Relaxed structures from a DFT study of Au on Si's site next to a vacancy of Si in Si (Fd-3m)

They can include metastable forms, forms that only their symmetry keeps from distorting, and reference structures, such as a clean host or a free molecule. Many lattices were held, and may come from another functional. Learned potentials proposed many of the starting structures, and made any amorphous part.

A supercell with the defect (1 Au and 214 Si atoms, charge -1), relaxed in r2SCAN:
215
Lattice="16.3327 0 0 0 0 16.3327 0 -16.3327 0" pbc="T T T"
Si 11.702 -15.785 0.735
Si 0.679 -15.675 0.68
Si 6.128 -15.657 0.683
Si 8.885 -12.969 0.693
Si 3.397 -12.935 0.682
Si 14.299 -12.947 0.689
Si 0.675 -10.202 0.68
Si 6.114 -10.199 0.682
Si 11.573 -10.212 0.683
Si 8.851 -7.482 0.68
Si 14.284 -7.469 0.673
Si 3.333 -7.417 0.678
Si 6.118 -4.759 0.68
Si 11.589 -4.763 0.673
Si 0.458 -4.546 0.682
Si 3.383 -2.036 0.675
Si 8.863 -2.05 0.688
Au 14.972 -2.722 1.36
Si 10.278 -14.36 2.043
Si 4.76 -14.295 2.042
Si 15.66 -14.308 2.049
Si 2.037 -11.565 2.039
Si 7.497 -11.578 2.039
Si 12.936 -11.575 2.041
Si 4.726 -8.808 2.029
Si 10.214 -8.842 2.04
Si 15.645 -8.83 2.033
Si 7.483 -6.12 2.039
Si 12.931 -6.102 2.042
Si 1.909 -5.991 1.987
Si 4.748 -3.395 2.033
Si 10.228 -3.408 2.047
Si 13.153 -0.898 2.04
Si 2.022 -0.681 2.049
Si 7.492 -0.686 2.041
Si 14.293 -4.536 3.175
Si 0.458 -2.043 3.184
Si 3.396 -15.658 3.404
Si 8.853 -15.655 3.404
Si 14.287 -15.671 3.405
Si 0.679 -12.931 3.401
Si 6.119 -12.926 3.401
Si 11.572 -12.936 3.404
Si 3.387 -10.187 3.396
Si 8.844 -10.202 3.4
Si 14.291 -10.201 3.397
Si 6.104 -7.47 3.395
Si 11.576 -7.476 3.4
Si 0.653 -7.428 3.374
Si 8.849 -4.761 3.4
Si 3.344 -4.736 3.374
Si 6.118 -2.042 3.397
Si 11.589 -2.034 3.402
Si 15.599 -5.987 4.626
Si 1.909 -3.348 4.63
Si 2.017 -8.808 4.739
Si 4.727 -6.099 4.738
Si 12.931 -3.403 4.741
Si 15.656 -0.678 4.745
Si 2.042 -14.289 4.763
Si 7.486 -14.289 4.761
Si 12.929 -14.297 4.759
Si 4.755 -11.555 4.756
Si 10.207 -11.567 4.761
Si 15.651 -11.564 4.759
Si 7.474 -8.837 4.755
Si 12.93 -8.838 4.759
Si 10.208 -6.123 4.762
Si 7.483 -3.4 4.758
Si 4.758 -0.679 4.761
Si 10.216 -0.679 4.758
Si 0.681 -15.657 6.119
Si 6.125 -15.655 6.127
Si 11.569 -15.652 6.127
Si 3.399 -12.922 6.122
Si 8.848 -12.93 6.128
Si 14.293 -12.933 6.121
Si 0.674 -10.186 6.109
Si 6.12 -10.202 6.121
Si 11.572 -10.206 6.125
Si 3.39 -7.472 6.111
Si 8.84 -7.482 6.121
Si 14.292 -7.414 6.052
Si 6.104 -4.757 6.108
Si 11.576 -4.762 6.115
Si 0.653 -4.735 6.067
Si 3.333 -2.04 6.056
Si 8.851 -2.042 6.121
Si 14.284 -2.034 6.108
Si 15.639 -8.806 7.445
Si 2.017 -6.1 7.447
Si 4.726 -3.39 7.447
Si 4.763 -14.287 7.485
Si 10.211 -14.293 7.494
Si 15.651 -14.294 7.483
Si 2.033 -11.555 7.477
Si 7.484 -11.566 7.484
Si 12.931 -11.572 7.489
Si 4.755 -8.836 7.475
Si 10.205 -8.845 7.484
Si 7.474 -6.116 7.476
Si 12.93 -6.12 7.476
Si 10.214 -3.401 7.48
Si 15.645 -3.394 7.469
Si 2.039 -0.679 7.48
Si 7.491 -0.682 7.489
Si 12.932 -0.682 7.485
Si 3.403 -15.655 8.848
Si 0.679 -12.927 8.843
Si 6.127 -12.931 8.85
Si 3.4 -10.203 8.841
Si 8.848 -10.21 8.849
Si 14.297 -10.198 8.836
Si 0.674 -7.47 8.825
Si 6.12 -7.482 8.841
Si 11.572 -7.486 8.845
Si 3.387 -4.757 8.826
Si 8.844 -4.761 8.841
Si 14.291 -4.758 8.84
Si 0.675 -2.041 8.841
Si 6.114 -2.044 8.837
Si 8.856 -15.66 8.861
Si 14.293 -15.657 8.852
Si 11.577 -12.939 8.861
Si 11.573 -2.044 8.851
Si 2.038 -14.29 10.209
Si 7.491 -14.295 10.214
Si 12.937 -14.306 10.229
Si 4.762 -11.567 10.205
Si 10.211 -11.574 10.213
Si 15.646 -11.579 10.218
Si 2.033 -8.838 10.194
Si 7.484 -8.845 10.205
Si 12.931 -8.85 10.211
Si 4.755 -6.117 10.194
Si 10.207 -6.122 10.206
Si 15.651 -6.12 10.203
Si 2.037 -3.401 10.203
Si 7.497 -3.4 10.217
Si 12.936 -3.403 10.214
Si 4.766 -0.683 10.214
Si 10.224 -0.687 10.229
Si 15.652 -0.686 10.214
Si 0.68 -15.656 11.578
Si 6.137 -15.661 11.579
Si 11.594 -15.677 11.607
Si 14.304 -12.971 11.61
Si 3.406 -12.932 11.571
Si 8.856 -12.94 11.579
Si 0.679 -10.204 11.566
Si 6.127 -10.211 11.57
Si 11.577 -10.222 11.578
Si 3.4 -7.484 11.561
Si 8.848 -7.489 11.569
Si 14.293 -7.483 11.572
Si 0.679 -4.762 11.569
Si 6.119 -4.762 11.565
Si 11.572 -4.765 11.575
Si 8.885 -2.054 11.608
Si 14.299 -2.05 11.586
Si 3.397 -2.043 11.574
Si 4.771 -14.295 12.934
Si 10.221 -14.305 12.943
Si 2.038 -11.57 12.929
Si 7.491 -11.575 12.933
Si 12.937 -11.59 12.945
Si 10.211 -8.855 12.932
Si 4.763 -8.847 12.926
Si 15.651 -8.844 12.933
Si 2.042 -6.124 12.927
Si 7.486 -6.122 12.928
Si 12.929 -6.12 12.936
Si 4.76 -3.403 12.934
Si 15.66 -3.41 12.947
Si 2.035 -0.682 12.939
Si 7.507 -0.688 12.946
Si 15.651 -14.363 13.002
Si 10.278 -3.404 12.999
Si 12.958 -0.709 12.988
Si 3.403 -15.654 14.293
Si 8.884 -15.677 14.316
Si 11.594 -12.969 14.316
Si 0.68 -12.939 14.296
Si 6.137 -12.94 14.3
Si 3.403 -10.21 14.294
Si 8.856 -10.222 14.299
Si 14.293 -10.213 14.296
Si 0.681 -7.48 14.296
Si 6.125 -7.488 14.293
Si 11.569 -7.488 14.291
Si 3.395 -4.765 14.296
Si 8.853 -4.765 14.294
Si 14.287 -4.766 14.309
Si 0.68 -2.041 14.314
Si 6.128 -2.044 14.296
Si 14.345 -15.79 14.428
Si 11.702 -2.096 14.424
Si 15.656 -6.106 15.65
Si 2.035 -14.301 15.654
Si 7.507 -14.307 15.659
Si 12.958 -14.349 15.68
Si 4.766 -11.575 15.654
Si 10.224 -11.59 15.659
Si 15.652 -11.576 15.658
Si 7.491 -8.851 15.653
Si 2.039 -8.841 15.651
Si 12.932 -8.846 15.653
Si 4.758 -6.122 15.65
Si 10.216 -6.119 15.651
Si 2.022 -3.41 15.653
Si 7.492 -3.403 15.657
Si 4.762 -0.683 15.655
Si 10.266 -0.708 15.68
Si 13.153 -3.401 15.87
Si 15.651 -0.908 15.88
